Relaxed point defects in MgTiO3 (R3c)

Each is one defect in a periodic cell, named by the atoms that it adds and removes. Nearby atoms may have rearranged, and its site needn't be the most stable one. Unless it was free, the lattice is the bulk crystal's, which may come from another functional.

One O vacancy (Mg16O47Ti16), relaxed in r2SCAN:
79
Lattice="5.0688 8.7795 0 5.0688 -8.7795 0 0 5.853 -9.1599" pbc="T T T"
Ti 2.533 1.453 -9.116
Ti 7.594 1.454 -9.117
Ti 5.063 5.854 -9.118
O 6.601 0.12 -8.292
O 4.173 1.235 -8.299
O 1.867 2.982 -8.306
O 6.938 2.983 -8.304
O 4.089 4.506 -8.305
O 9.139 4.532 -8.281
O 1.678 5.662 -8.289
O 6.71 5.671 -8.3
O 4.398 7.371 -8.299
O 6.607 8.899 -8.299
O 4.178 10.053 -8.297
Mg 5.067 2.917 -7.482
Mg 2.527 7.31 -7.479
Mg 7.555 7.313 -7.453
Mg 5.064 11.704 -7.473
Ti 5.085 0.006 -6.795
Ti 2.536 4.387 -6.826
Ti 7.6 4.386 -6.827
Ti 5.052 8.782 -6.827
O 6.04 -1.367 -6.025
O 3.412 -0.215 -6.03
O 5.747 1.575 -6.008
O 3.518 3.047 -6.015
O 8.588 3.057 -6.004
O 0.887 4.193 -6.007
O 5.954 4.219 -6.015
O 3.197 5.907 -6.007
O 8.265 5.919 -6.018
O 6.038 7.446 -6.007
O 3.403 8.592 -6.012
O 5.726 10.296 -6.008
Mg 5.064 -2.941 -5.19
Mg 2.535 1.454 -5.194
Mg 7.606 1.468 -5.179
Mg 5.065 5.851 -5.19
Ti 5.071 -5.857 -4.536
Ti 2.538 -1.469 -4.536
Ti 7.599 -1.471 -4.54
Ti 5.081 2.912 -4.549
O 4.407 -4.338 -3.719
O 6.615 -2.806 -3.719
O 4.184 -1.656 -3.717
O 1.873 0.057 -3.726
O 6.936 0.053 -3.722
O 4.083 1.586 -3.727
O 9.151 1.589 -3.719
O 1.649 2.734 -3.718
O 6.719 2.74 -3.711
O 4.409 4.452 -3.719
O 6.622 5.976 -3.724
O 4.175 7.131 -3.727
Mg 5.066 -0.001 -2.896
Mg 2.539 4.383 -2.9
Mg 7.609 4.383 -2.895
Mg 5.067 8.778 -2.916
Ti 5.077 -2.928 -2.252
Ti 5.061 5.821 -2.27
Ti 2.531 1.46 -2.248
Ti 7.602 1.451 -2.239
O 5.748 7.376 -1.466
O 6.062 -4.264 -1.43
O 3.429 -3.131 -1.43
O 5.731 -1.41 -1.431
O 3.52 0.122 -1.433
O 8.584 0.132 -1.418
O 0.888 1.276 -1.419
O 5.948 1.271 -1.429
O 3.199 2.986 -1.429
O 8.274 2.969 -1.413
O 6.059 4.51 -1.432
O 3.424 5.672 -1.428
Mg 5.084 -5.85 -0.621
Mg 2.563 -1.487 -0.616
Mg 7.599 -1.462 -0.6
Mg 5.066 2.924 -0.608
Ti 5.142 8.662 -0.024
